Relaxed point defects in W5N6 (P63/mcm)

Each is one defect in a periodic cell, named by the atoms that it adds and removes. Nearby atoms may have rearranged, and its site needn't be the most stable one. Unless it was free, the lattice is the bulk crystal's, which may come from another functional.

One interstitial As atom (AsN48W40), relaxed in r2SCAN with the lattice free:
89
Lattice="4.8836 8.4588 0 4.8837 -8.4588 0 0 0 -11.3252" pbc="T T T"
W 4.885 -5.663 -11.323
W 4.885 -2.822 -11.323
W 2.424 -1.401 -11.324
W 7.346 -1.401 -11.323
W 2.424 1.397 -11.323
W 7.346 1.397 -11.324
W 4.885 2.818 -11.323
W 4.885 5.66 -11.323
As 4.883 8.456 -11.323
N 4.084 -4.248 -9.835
N 1.624 -2.812 -9.814
N 6.521 -2.802 -9.835
N 4.05 -1.415 -9.835
N 6.524 -0.002 -9.814
N 4.05 1.411 -9.835
N 1.624 2.809 -9.814
N 6.521 2.798 -9.835
N 4.084 4.244 -9.835
N 4.048 -7.011 -9.701
N 1.675 -0.002 -9.701
N 4.048 7.008 -9.701
W 4.89 -5.627 -8.458
W 2.445 -4.234 -8.491
W 4.885 -2.821 -8.501
W 2.453 -1.422 -8.458
W 7.313 -1.415 -8.458
W 4.882 -0.002 -8.491
W 2.453 1.419 -8.458
W 7.313 1.411 -8.458
W 4.885 2.818 -8.501
W 2.445 4.23 -8.491
W 4.889 5.624 -8.458
W 0.002 -0.002 -8.379
N 4.063 -7.036 -7.098
N 4.07 -4.217 -7.148
N 1.637 -2.835 -7.131
N 6.501 -2.83 -7.148
N 4.085 -1.417 -7.148
N 1.647 -0.002 -7.098
N 6.497 -0.002 -7.131
N 4.084 1.414 -7.148
N 1.637 2.831 -7.131
N 6.501 2.827 -7.148
N 4.069 4.213 -7.148
N 4.063 7.032 -7.098
W 4.885 -5.616 -5.661
W 4.885 -2.821 -5.661
W 2.465 -1.424 -5.661
W 7.305 -1.424 -5.661
W 2.465 1.421 -5.661
W 7.305 1.421 -5.661
W 4.885 2.818 -5.661
W 4.885 5.612 -5.661
N 3.25 -5.627 -4.191
N 5.701 -4.217 -4.173
N 3.269 -2.83 -4.174
N 0.824 -1.427 -4.224
N 5.686 -1.417 -4.174
N 3.273 -0.002 -4.191
N 8.124 -0.002 -4.224
N 0.824 1.423 -4.224
N 5.686 1.414 -4.174
N 3.269 2.826 -4.173
N 5.701 4.213 -4.174
N 3.249 5.624 -4.19
W 4.881 -5.627 -2.864
W 2.457 -1.415 -2.864
W 7.317 -1.422 -2.864
W 0.002 -0.002 -2.942
W 2.457 1.411 -2.864
W 7.317 1.419 -2.864
W 4.881 5.624 -2.864
W 2.442 -4.229 -2.83
W 4.885 -2.821 -2.821
W 4.888 -0.002 -2.831
W 4.885 2.818 -2.821
W 2.442 4.225 -2.83
N 0.838 -1.451 -1.621
N 8.095 -0.002 -1.621
N 0.838 1.448 -1.62
N 3.263 -5.65 -1.508
N 5.686 -4.248 -1.487
N 3.249 -2.802 -1.487
N 5.72 -1.415 -1.487
N 3.247 -0.002 -1.508
N 5.72 1.411 -1.487
N 3.249 2.798 -1.487
N 5.686 4.244 -1.487
N 3.263 5.647 -1.508
